Relaxed structures from a DFT study of interstitial C near the interface of SiO2 on the polar faces of 4H-SiC

They can include metastable forms and reference structures, such as a clean host or a free molecule. Learned potentials proposed many of the starting structures, and made any amorphous part.

A periodic cell (C92H8O63Si120, net moment 2 μB), relaxed in r2SCAN:
283
Lattice="11.0972 0 0 -0.4268 11.089 0 -0.8096 0.6209 25.9901" pbc="T T T"
C 4.081 4.613 0.455
C 4.95 1.621 0.63
C 6.182 6.842 0.648
C 3.187 7.61 0.595
C 10.875 0.087 0.748
C 7.995 1.002 0.714
C 1.911 2.361 0.748
C 7.096 3.831 0.663
C 0.988 5.279 0.696
C 8.297 9 0.681
C 2.339 10.54 0.747
C 10.052 3.02 0.767
C 9.203 6.041 0.798
C 0.203 8.268 0.793
C 5.325 9.807 0.755
Si 2.765 5.834 1.118
Si 3.648 2.887 1.215
Si 5.808 5.068 1.162
Si 6.632 2.143 1.305
Si 7.868 7.296 1.33
Si 4.898 8.075 1.284
Si 1.916 8.799 1.332
Si 7.057 10.291 1.259
Si 4.053 11.028 1.348
Si 1.481 0.642 1.368
Si 0.635 3.559 1.373
Si 8.771 4.282 1.353
Si -0.207 6.563 1.42
Si 10.001 9.477 1.364
Si 9.66 1.338 1.482
C 5.827 5.015 3.016
C 2.761 5.83 3.069
C 6.63 2.111 3.197
C 3.641 2.891 3.151
C 8.772 4.321 3.23
C 7.881 7.296 3.22
C 4.885 8.05 3.171
C 1.916 8.793 3.229
C 10.011 9.502 3.249
C 7.047 10.276 3.185
C 4.05 11.021 3.229
C 1.486 0.655 3.251
C 9.626 1.363 3.319
C 0.651 3.597 3.256
C -0.209 6.555 3.275
Si 4.541 6.24 3.557
Si 6.19 0.402 3.844
Si 3.2 1.175 3.847
Si 5.35 3.35 3.79
Si 2.373 4.135 3.818
Si 7.471 5.554 3.803
Si 1.51 7.061 3.845
Si 6.582 8.535 3.833
Si 0.23 1.886 3.912
Si 8.323 2.606 3.87
Si 10.469 4.825 3.877
Si 9.584 7.787 3.878
Si 3.616 9.291 3.861
Si 0.626 10.017 3.875
Si 8.735 10.729 3.89
C 4.818 5.951 5.287
C 6.179 0.388 5.745
C 5.362 3.278 5.712
C 2.36 4.176 5.749
C 7.535 5.551 5.715
C 1.385 7.116 5.749
C 6.546 8.549 5.749
C 3.173 1.221 5.753
C 0.207 1.904 5.791
C 8.317 2.611 5.758
C 10.469 4.842 5.762
C 9.536 7.815 5.764
C 3.56 9.414 5.762
C 0.601 10.049 5.773
C 8.719 10.749 5.775
C 4.064 6.738 6.109
Si 5.89 4.947 6.316
Si 1.48 0.683 6.403
Si 9.589 1.387 6.384
Si 6.618 2.083 6.373
Si 3.63 2.926 6.38
Si 0.653 3.632 6.387
Si 8.778 4.332 6.368
Si -0.283 6.591 6.375
Si 7.831 7.309 6.359
Si 1.877 8.828 6.393
Si 9.996 9.531 6.399
Si 7.016 10.265 6.4
Si 4.021 11.095 6.392
Si 2.55 5.892 6.514
Si 4.835 8.288 6.504
C 5.707 5.13 8.199
C 7.84 7.339 8.238
C 1.472 0.685 8.297
C 9.574 1.397 8.261
C 6.581 2.133 8.262
C 3.607 2.909 8.285
C 0.631 3.639 8.272
C 8.726 4.361 8.251
C -0.245 6.591 8.26
C 1.889 8.816 8.289
C 9.997 9.544 8.288
C 7.006 10.295 8.299
C 4.026 11.056 8.3
C 2.683 5.857 8.378
C 4.873 8.146 8.365
Si 6.982 3.87 8.837
Si 9.137 6.123 8.839
Si 7.873 0.93 8.928
Si 4.874 1.679 8.949
Si 1.902 2.417 8.933
Si 10.029 3.11 8.863
Si 4.009 4.631 8.915
Si 6.142 6.857 8.885
Si 0.178 8.311 8.915
Si 8.282 9.056 8.913
Si 2.322 10.544 8.928
Si -0.671 11.275 8.917
Si 0.998 5.351 8.971
Si 3.161 7.597 8.96
Si 5.304 9.842 8.983
C 10.034 3.107 10.726
C 6.966 3.868 10.691
C 9.139 6.135 10.69
C 7.867 0.94 10.841
C 1.893 2.428 10.843
C 4.022 4.632 10.83
C 6.144 6.846 10.791
C 0.176 8.309 10.809
C 8.278 9.06 10.812
C 2.314 10.543 10.82
C -0.681 11.288 10.812
C 4.866 1.675 10.88
C 1.015 5.354 10.866
C 3.17 7.592 10.856
C 5.298 9.822 10.872
Si 8.714 4.369 11.119
Si 1.458 0.693 11.428
Si 5.752 5.112 11.403
Si -0.286 6.579 11.429
Si 7.859 7.315 11.405
Si 1.876 8.82 11.446
Si 9.996 9.558 11.416
Si 9.574 1.44 11.471
Si 6.591 2.183 11.464
Si 3.586 2.924 11.512
Si 0.582 3.632 11.485
Si 2.742 5.862 11.476
Si 4.885 8.084 11.485
Si 7.011 10.301 11.47
Si 4.004 11.026 11.507
C 8.72 4.354 12.844
C 1.459 0.695 13.287
C 5.797 5.097 13.285
C -0.308 6.553 13.329
C 7.88 7.288 13.306
C 1.858 8.816 13.319
C 9.998 9.576 13.289
C 6.603 2.194 13.399
C 0.546 3.639 13.436
C 2.765 5.876 13.381
C 4.902 8.073 13.428
C 7.008 10.298 13.356
C 4 11.002 13.426
C 9.568 1.469 13.452
C 3.566 2.94 13.477
Si 7.617 5.455 13.819
Si 8.337 2.895 13.904
Si 10.175 4.809 13.877
Si 4.537 6.316 13.944
Si 1.401 7.09 13.922
Si 9.575 7.834 13.876
Si 0.6 10.064 13.912
Si 6.152 0.446 13.984
Si 3.145 1.168 13.986
Si 0.208 1.89 14.018
Si 5.33 3.43 13.98
Si 6.644 8.545 13.99
Si 8.714 10.796 13.958
Si 2.23 4.211 14.062
Si 3.539 9.235 14.055
C 8.697 4.423 15.17
H 1.243 7.163 15.369
O 9.517 7.967 15.508
O 6.041 0.447 15.6
O 2.94 1.052 15.618
O 5.493 3.639 15.613
O 4.776 6.178 15.574
O 6.97 8.585 15.624
O 0.655 10.232 15.559
O 8.72 10.541 15.592
O 0.412 1.677 15.68
O 1.978 4.494 15.678
O 3.312 8.959 15.672
Si 1.517 0.564 16.248
Si 8.468 9.031 16.16
H 8.678 4.462 16.256
Si 5.169 4.927 16.541
H 10.384 1.764 17.102
Si 2.382 5.145 17.115
O 2.426 6.762 17.115
Si 3.067 8.257 17.13
Si 6.208 0.757 17.161
O 7.432 1.798 17.322
O 3.863 4.583 17.43
O 6.261 5.293 17.671
O 8.738 8.98 17.727
O 1.639 0.431 17.848
O 4.871 1.461 17.762
O 4.532 8.185 17.797
O 6.071 10.415 17.879
O 10 1.54 17.962
O 2.083 9.119 18.084
O 1.475 4.585 18.332
Si 8.59 2.164 18.391
O 8.708 3.787 18.523
Si 5.564 9.076 18.648
O 8.934 6.495 18.706
Si 8.375 7.999 18.957
Si 1.466 10.337 18.957
O 6.763 8.075 19.064
Si 4.54 2.224 19.158
O 2.975 2.603 19.277
Si 5.869 5.05 19.268
O 5.471 3.494 19.425
Si 8.689 5.089 19.49
Si 1.863 3.703 19.651
H 4.82 5.947 19.742
O 0.048 10.019 19.652
O 8.142 1.46 19.779
O 4.831 9.566 19.987
O 7.216 5.24 20.147
O 0.51 2.998 20.197
O 2.486 10.681 20.191
O 4.95 1.176 20.309
O 9.03 8.596 20.294
O 9.793 4.881 20.644
Si 4.041 10.776 20.686
Si 10.08 9.701 20.824
O 2.424 4.655 20.866
Si 8.659 1.176 21.279
Si -0.529 3.612 21.294
O 9.25 11.002 21.313
O 9.503 2.491 21.728
O 1.044 6.709 21.733
O -0.238 9.035 22.079
O 7.346 0.931 22.212
Si 1.644 5.258 22.158
O 4.511 10.672 22.234
O 0.403 4.23 22.49
Si 0.19 7.641 22.747
Si 5.628 11.514 23.073
O 9.965 6.791 23.19
O 2.536 5.523 23.48
O 5.245 1.561 23.854
O 1.147 7.914 24.032
O 8.849 4.435 24.087
O 4.097 3.682 24.177
O 3.949 8.164 24.231
O 6.701 8.231 24.233
O 9.829 2.018 24.298
O 5.092 5.973 24.271
O 2.416 10.106 24.316
O 8.723 10.365 24.314
O 6.171 10.627 24.295
O 0.021 11.193 24.325
O 2.628 1.567 24.355
Si 9.595 5.861 24.453
Si 3.686 5.163 24.565
Si 4.077 2.197 24.739
Si 2.458 8.549 24.738
Si 5.341 7.5 24.773
Si 7.335 9.65 24.815
Si 1.518 11.298 24.894
Si 9.658 11.604 24.873
Si 8.847 3.092 25.029
O 7.519 2.071 25.305
O -0.09 5.643 25.262
O 8.553 6.746 25.337
H 1.014 2.995 25.643
H 6.371 4.383 25.564
H -0.624 8.845 25.688
H 4.488 10.461 25.654

A periodic cell (C92H8O63Si120, charge +2), relaxed in r2SCAN:
283
Lattice="11.0972 0 0 -0.4268 11.089 0 -0.8096 0.6209 25.9901" pbc="T T T"
C 3.981 4.683 0.415
C 3.125 7.681 0.536
C 4.899 1.705 0.627
C 0.865 5.324 0.588
C 6.12 6.959 0.619
C 10.812 0.16 0.749
C 7.906 1.122 0.742
C 1.847 2.428 0.742
C 8.238 9.073 0.682
C 5.278 9.954 0.654
C 2.286 10.609 0.717
C 9.938 3.105 0.767
C 9.12 6.111 0.787
C 0.142 8.33 0.767
C 6.926 3.992 0.9
Si 2.61 5.883 0.951
Si 4.854 8.245 1.128
Si 3.592 2.943 1.202
Si 5.598 5.271 1.174
Si 7.005 10.389 1.231
Si 0.548 3.617 1.338
Si 7.817 7.368 1.324
Si 1.855 8.868 1.285
Si 3.994 11.115 1.322
Si 1.425 0.7 1.354
Si 6.535 2.232 1.383
Si 8.685 4.375 1.41
Si -0.28 6.621 1.38
Si 9.95 9.543 1.352
Si 9.595 1.413 1.479
C 2.553 5.845 2.888
C 4.863 8.245 3.011
Si 4.19 6.571 3.068
C 1.456 0.693 3.239
C 3.624 2.948 3.152
C 0.595 3.626 3.23
C -0.269 6.588 3.249
C 7.834 7.321 3.221
C 1.882 8.831 3.187
C 9.979 9.539 3.238
C 7.016 10.337 3.166
C 4.019 11.083 3.213
C 9.584 1.409 3.319
C 6.578 2.18 3.266
C 8.716 4.373 3.282
C 5.655 5.199 3.609
Si 3.167 1.203 3.849
Si 2.314 4.141 3.78
Si 1.437 7.106 3.797
Si 6.578 8.597 3.803
Si 3.573 9.363 3.819
Si 6.16 0.438 3.868
Si 0.197 1.908 3.91
Si 8.297 2.639 3.917
Si 10.441 4.857 3.892
Si 9.562 7.826 3.876
Si 0.601 10.048 3.864
Si 8.716 10.768 3.889
Si 5.289 3.322 3.953
Si 7.513 5.621 3.959
C 4.844 5.945 4.537
C 2.379 4.124 5.706
C 1.542 7.052 5.7
C 6.602 8.536 5.713
C 3.636 9.264 5.72
C 6.189 0.39 5.756
C 3.202 1.16 5.752
C 0.221 1.89 5.785
C 8.32 2.616 5.79
C 5.351 3.327 5.822
C 10.478 4.837 5.767
C 7.511 5.568 5.82
C 9.608 7.796 5.759
C 0.641 10.018 5.757
C 8.739 10.742 5.77
C 4.628 6.191 5.893
Si 1.498 0.656 6.408
Si 9.605 1.377 6.404
Si 6.627 2.086 6.428
Si 3.631 2.868 6.422
Si 0.669 3.614 6.387
Si 8.79 4.328 6.421
Si 2.766 5.815 6.41
Si -0.188 6.562 6.374
Si 7.9 7.318 6.398
Si 4.925 8.077 6.404
Si 1.928 8.784 6.378
Si 10.032 9.522 6.404
Si 7.038 10.257 6.405
Si 4.06 11.006 6.396
Si 5.868 4.994 6.549
C -0.173 6.562 8.244
C 1.509 0.649 8.292
C 9.611 1.366 8.27
C 6.623 2.089 8.296
C 3.642 2.861 8.306
C 0.684 3.607 8.261
C 8.779 4.325 8.283
C 2.807 5.818 8.285
C 7.898 7.314 8.259
C 4.921 8.027 8.274
C 1.94 8.772 8.266
C 10.042 9.514 8.282
C 7.046 10.249 8.291
C 4.064 10.991 8.286
C 5.8 5.053 8.364
Si 10.084 3.077 8.882
Si 7.058 3.801 8.922
Si 1.085 5.322 8.931
Si 9.203 6.089 8.855
Si 6.212 6.803 8.941
Si 3.217 7.547 8.938
Si 0.23 8.282 8.914
Si 8.333 9.025 8.931
Si 5.343 9.762 8.943
Si 2.36 10.499 8.927
Si -0.63 11.242 8.928
Si 7.915 0.882 8.95
Si 4.917 1.621 8.97
Si 1.94 2.375 8.95
Si 4.074 4.572 8.968
C 10.091 3.067 10.735
C 7.033 3.808 10.75
C 9.198 6.094 10.697
C 1.942 2.384 10.846
C 1.088 5.32 10.832
C 6.203 6.807 10.82
C 3.227 7.544 10.833
C 0.228 8.272 10.799
C 8.331 9.02 10.817
C 5.343 9.757 10.838
C 2.359 10.499 10.808
C -0.633 11.249 10.813
C 7.916 0.891 10.851
C 4.915 1.623 10.888
C 4.072 4.583 10.856
Si 8.779 4.327 11.149
Si 1.506 0.649 11.433
Si 5.811 5.063 11.435
Si -0.221 6.54 11.427
Si 7.921 7.276 11.428
Si 1.928 8.776 11.441
Si 10.049 9.519 11.424
Si 9.624 1.398 11.487
Si 6.644 2.127 11.501
Si 3.634 2.872 11.535
Si 0.641 3.597 11.487
Si 2.798 5.821 11.486
Si 4.934 8.036 11.498
Si 7.055 10.251 11.473
Si 4.052 10.97 11.503
C 8.781 4.317 12.868
C 1.51 0.653 13.284
C 5.851 5.055 13.307
C -0.25 6.512 13.324
C 7.936 7.247 13.317
C 1.909 8.774 13.309
C 10.05 9.535 13.287
C 6.654 2.146 13.424
C 0.601 3.603 13.428
C 2.816 5.837 13.381
C 4.95 8.03 13.432
C 7.051 10.253 13.354
C 4.049 10.953 13.415
C 9.619 1.428 13.454
C 3.617 2.895 13.485
Si 7.674 5.414 13.842
Si 8.393 2.855 13.924
Si 10.235 4.771 13.893
Si 1.454 7.052 13.925
Si 9.631 7.794 13.884
Si 0.65 10.023 13.912
Si 6.195 0.396 13.998
Si 3.196 1.12 13.987
Si 0.261 1.851 14.018
Si 5.38 3.386 14.002
Si 4.585 6.274 13.959
Si 6.694 8.502 13.998
Si 8.762 10.754 13.959
Si 2.28 4.171 14.067
Si 3.584 9.191 14.061
C 8.758 4.385 15.19
H 1.29 7.131 15.37
O 9.571 7.933 15.512
O 6.051 0.384 15.607
O 2.992 1.001 15.615
O 5.53 3.601 15.631
O 4.81 6.139 15.585
O 7.018 8.544 15.627
O 0.701 10.194 15.555
O 8.764 10.503 15.588
O 0.466 1.643 15.674
O 2.016 4.46 15.674
O 3.343 8.914 15.671
Si 1.563 0.527 16.247
Si 8.515 8.994 16.165
H 8.737 4.427 16.276
Si 5.197 4.889 16.56
H 10.43 1.74 17.123
Si 2.407 5.108 17.119
O 2.451 6.724 17.118
Si 3.088 8.22 17.136
Si 6.231 0.723 17.165
O 7.462 1.762 17.285
O 3.886 4.542 17.439
O 6.283 5.26 17.689
O 8.772 8.956 17.732
O 4.902 1.439 17.772
O 4.552 8.156 17.804
O 1.248 11.495 17.846
O 6.093 10.387 17.895
O 10.022 1.51 17.969
O 2.093 9.085 18.078
O 1.488 4.54 18.322
Si 8.606 2.145 18.362
O 8.725 3.766 18.491
O 8.958 6.466 18.687
Si 5.588 9.043 18.654
Si 1.481 10.305 18.95
Si 8.398 7.966 18.951
O 6.788 8.042 19.062
Si 4.567 2.196 19.17
O 3.003 2.58 19.302
Si 5.894 5.019 19.286
O 5.498 3.463 19.452
Si 8.71 5.061 19.465
Si 1.876 3.67 19.646
O 0.053 10.013 19.639
O 8.129 1.463 19.755
H 4.846 5.915 19.765
O 4.855 9.523 20
O 0.534 2.951 20.205
O 7.25 5.21 20.152
O 2.497 10.634 20.191
O 4.964 1.135 20.319
O 9.057 8.554 20.293
O 9.819 4.847 20.617
Si 4.051 10.733 20.676
Si 10.073 9.699 20.796
O 2.401 4.658 20.859
Si 8.645 1.169 21.246
Si -0.524 3.574 21.273
O 9.214 10.98 21.285
O 9.509 2.461 21.725
O 0.976 6.699 21.728
Si 1.595 5.253 22.13
O -0.245 9.07 22.079
O 7.33 0.947 22.192
O 4.512 10.635 22.238
O 0.381 4.21 22.491
Si 0.122 7.651 22.715
Si 5.603 11.54 23.03
O 9.86 6.849 23.154
O 2.497 5.537 23.459
O 5.181 1.577 23.797
O 1.081 7.901 24.022
O 8.667 4.507 24.06
O 4.146 3.744 24.192
O 3.89 8.239 24.203
O 6.65 8.31 24.215
O 9.637 2.081 24.323
O 5.059 6.043 24.269
O 2.299 10.163 24.253
O 8.707 10.402 24.33
O 6.165 10.727 24.309
O -0.044 11.363 24.301
O 2.603 1.653 24.359
Si 9.452 5.913 24.393
Si 3.66 5.21 24.513
Si 4.071 2.248 24.714
Si 5.29 7.582 24.72
Si 2.377 8.61 24.665
Si 7.301 9.718 24.804
Si 10.011 0.601 24.866
Si 1.459 11.387 24.854
Si 8.68 3.188 25.022
O -0.243 5.625 25.195
O 7.301 2.269 25.342
O 8.453 6.802 25.33
H 0.975 3.054 25.634
H 4.467 10.685 25.559
H -0.694 8.906 25.66
H 6.113 4.625 25.787

A periodic cell (C92H8O63Si120, net moment 2 μB), relaxed in r2SCAN:
283
Lattice="11.0972 0 0 -0.4268 11.089 0 -0.8096 0.6209 25.9901" pbc="T T T"
C 4.042 4.628 0.459
C 4.916 1.632 0.634
C 0.923 5.285 0.631
C 3.149 7.623 0.583
C 10.834 0.109 0.75
C 7.939 1.035 0.725
C 1.87 2.376 0.742
C 7.017 3.877 0.742
C 6.14 6.862 0.662
C 8.259 9.023 0.69
C 2.303 10.555 0.74
C 9.985 3.044 0.754
C 9.151 6.06 0.788
C 0.165 8.286 0.787
C 5.287 9.823 0.751
Si 2.685 5.834 1.051
Si 3.611 2.898 1.214
Si 5.728 5.121 1.242
Si 6.577 2.172 1.341
Si 0.577 3.572 1.344
Si 7.829 7.318 1.338
Si 4.861 8.093 1.282
Si 1.883 8.811 1.322
Si 7.016 10.319 1.258
Si 1.445 0.656 1.365
Si 8.715 4.311 1.37
Si -0.253 6.573 1.394
Si 9.967 9.496 1.365
Si 4.018 11.04 1.351
Si 9.613 1.362 1.476
C 2.627 5.806 2.947
C 5.711 5.113 3.143
C 1.459 0.663 3.248
C 6.575 2.158 3.232
C 3.608 2.898 3.152
C 0.582 3.593 3.225
C 8.709 4.352 3.244
C 7.851 7.319 3.228
C 4.863 8.066 3.167
C 1.896 8.796 3.219
C 9.989 9.519 3.25
C 7.018 10.31 3.181
C 4.024 11.025 3.236
C 9.583 1.384 3.313
C -0.263 6.563 3.253
Si 4.319 6.306 3.556
Si 3.179 1.175 3.847
Si 5.295 3.411 3.838
Si 2.301 4.112 3.77
Si 7.417 5.596 3.848
Si 1.457 7.058 3.802
Si 6.571 8.568 3.831
Si 6.16 0.432 3.854
Si 0.191 1.886 3.902
Si 8.284 2.631 3.881
Si 10.423 4.835 3.87
Si 9.56 7.802 3.874
Si 3.606 9.283 3.86
Si 0.614 10.02 3.87
Si 8.715 10.75 3.888
C 3.923 6.19 5.281
C 2.273 4.052 5.704
C 7.547 5.583 5.747
C 1.392 7.087 5.718
C 6.663 8.649 5.737
C 6.177 0.433 5.755
C 3.196 1.179 5.755
C 0.191 1.876 5.783
C 8.304 2.63 5.769
C 5.326 3.421 5.757
C 10.461 4.837 5.758
C 9.572 7.824 5.761
C 3.634 9.289 5.771
C 0.639 10.029 5.767
C 8.752 10.776 5.774
C 4.991 6.513 6.07
Si 2.543 5.776 6.34
Si 1.49 0.668 6.397
Si 9.588 1.397 6.389
Si 6.593 2.149 6.386
Si 3.614 2.91 6.38
Si 0.615 3.587 6.376
Si 8.779 4.344 6.378
Si -0.267 6.584 6.366
Si 7.879 7.346 6.364
Si 1.914 8.783 6.382
Si 10.025 9.539 6.394
Si 7.06 10.33 6.402
Si 4.045 11.036 6.395
Si 5.928 5.057 6.484
Si 5.019 8.241 6.497
C 2.781 5.851 8.236
C -0.207 6.585 8.248
C 7.877 7.341 8.248
C 1.495 0.676 8.292
C 9.596 1.4 8.267
C 6.602 2.134 8.277
C 3.628 2.897 8.284
C 0.658 3.629 8.26
C 8.757 4.354 8.265
C 5.792 5.091 8.338
C 1.921 8.801 8.276
C 10.027 9.542 8.284
C 7.038 10.302 8.303
C 4.052 11.037 8.299
C 4.928 8.13 8.36
Si 9.175 6.116 8.843
Si 7.899 0.929 8.937
Si 1.927 2.408 8.928
Si 10.062 3.111 8.87
Si 7.037 3.841 8.9
Si 4.059 4.616 8.914
Si 1.067 5.352 8.909
Si 6.193 6.846 8.932
Si 3.211 7.582 8.911
Si 0.212 8.306 8.904
Si 8.314 9.058 8.916
Si 2.348 10.53 8.92
Si -0.646 11.273 8.915
Si 4.899 1.667 8.951
Si 5.337 9.832 8.982
C 10.074 3.102 10.732
C 7.018 3.843 10.74
C 9.178 6.125 10.694
C 7.901 0.932 10.85
C 1.928 2.417 10.837
C 4.056 4.622 10.829
C 1.073 5.352 10.823
C 6.19 6.84 10.821
C 3.212 7.574 10.825
C 0.211 8.303 10.798
C 8.314 9.054 10.815
C 2.347 10.532 10.812
C -0.648 11.282 10.811
C 4.9 1.664 10.884
C 5.334 9.812 10.872
Si 8.76 4.36 11.139
Si 1.492 0.683 11.423
Si 5.793 5.098 11.415
Si -0.238 6.569 11.411
Si 7.904 7.308 11.418
Si 1.915 8.806 11.428
Si 10.033 9.551 11.414
Si 9.61 1.433 11.475
Si 6.628 2.166 11.487
Si 3.62 2.914 11.512
Si 0.627 3.63 11.47
Si 2.785 5.854 11.466
Si 4.92 8.074 11.485
Si 7.046 10.292 11.474
Si 4.037 11.015 11.505
C 8.765 4.348 12.861
C 1.496 0.687 13.282
C 5.834 5.087 13.298
C -0.264 6.543 13.317
C 7.922 7.279 13.314
C 1.897 8.805 13.305
C 10.037 9.567 13.285
C 6.639 2.18 13.42
C 0.587 3.635 13.425
C 2.802 5.868 13.373
C 4.936 8.064 13.431
C 7.044 10.288 13.361
C 4.033 10.991 13.424
C 9.605 1.46 13.455
C 3.602 2.931 13.477
Si 7.657 5.446 13.831
Si 8.378 2.887 13.916
Si 10.22 4.803 13.883
Si 4.571 6.306 13.947
Si 1.441 7.082 13.912
Si 9.618 7.824 13.874
Si 0.638 10.054 13.903
Si 6.184 0.432 13.993
Si 3.18 1.159 13.984
Si 0.246 1.883 14.012
Si 5.364 3.419 13.99
Si 6.681 8.534 13.992
Si 8.752 10.786 13.96
Si 2.267 4.204 14.057
Si 3.571 9.225 14.053
C 8.742 4.416 15.184
H 1.281 7.158 15.359
O 9.562 7.958 15.507
O 6.052 0.419 15.607
O 2.972 1.043 15.617
O 5.517 3.628 15.624
O 4.796 6.168 15.579
O 7.008 8.571 15.626
O 0.691 10.223 15.55
O 8.758 10.528 15.593
O 0.446 1.671 15.675
O 2.008 4.487 15.673
O 3.332 8.948 15.669
Si 1.547 0.556 16.242
Si 8.507 9.017 16.159
H 8.721 4.458 16.27
Si 5.189 4.918 16.549
H 10.406 1.756 17.111
Si 2.401 5.134 17.115
O 2.441 6.751 17.116
Si 3.082 8.246 17.127
Si 6.222 0.743 17.165
O 7.447 1.785 17.311
O 3.881 4.574 17.436
O 6.277 5.284 17.68
O 8.765 8.964 17.727
O 4.887 1.45 17.768
O 4.547 8.175 17.794
O 1.231 11.51 17.843
O 6.089 10.405 17.888
O 10.011 1.524 17.963
O 2.094 9.108 18.079
O 1.491 4.572 18.33
Si 8.6 2.15 18.386
O 8.718 3.772 18.52
Si 5.58 9.063 18.648
O 8.947 6.477 18.7
Si 8.391 7.982 18.952
Si 1.475 10.325 18.953
O 6.779 8.061 19.059
Si 4.555 2.211 19.165
O 2.992 2.599 19.288
Si 5.884 5.036 19.276
O 5.49 3.479 19.432
Si 8.702 5.074 19.486
O 0.055 10.015 19.648
Si 1.874 3.696 19.655
O 8.139 1.446 19.77
H 4.834 5.93 19.753
O 4.841 9.547 19.986
O 0.522 2.981 20.194
O 7.233 5.227 20.152
O 2.495 10.664 20.187
O 4.959 1.157 20.314
O 9.047 8.574 20.29
O 9.807 4.864 20.638
Si 4.049 10.756 20.684
Si 10.084 9.693 20.818
O 2.417 4.654 20.874
Si 8.652 1.162 21.271
Si -0.523 3.59 21.288
O 9.238 10.984 21.303
O 9.507 2.471 21.716
O 1.012 6.69 21.747
O -0.237 9.035 22.079
O 7.337 0.927 22.206
Si 1.627 5.246 22.168
O 4.516 10.646 22.232
O 0.397 4.205 22.494
Si 0.155 7.63 22.749
Si 5.612 11.518 23.066
O 9.902 6.807 23.167
O 2.516 5.514 23.493
O 5.2 1.563 23.817
O 1.107 7.897 24.041
O 8.75 4.448 24.059
O 4.104 3.694 24.191
O 3.911 8.181 24.234
O 6.655 8.259 24.244
O 9.727 2.03 24.301
O 5.069 5.992 24.276
O 2.351 10.114 24.292
O 8.699 10.369 24.323
O 6.155 10.665 24.312
O -0.02 11.254 24.318
O 2.607 1.585 24.356
Si 9.507 5.869 24.42
Si 3.673 5.169 24.576
Si 4.062 2.204 24.737
Si 2.415 8.562 24.731
Si 5.302 7.517 24.784
Si 7.303 9.668 24.826
Si 1.481 11.32 24.886
Si 9.612 11.629 24.875
Si 8.753 3.118 25.021
O -0.181 5.619 25.215
O 7.408 2.133 25.314
O 8.483 6.754 25.324
H 0.987 3.003 25.636
H 6.25 4.466 25.639
H 4.45 10.478 25.65
H -0.66 8.871 25.681
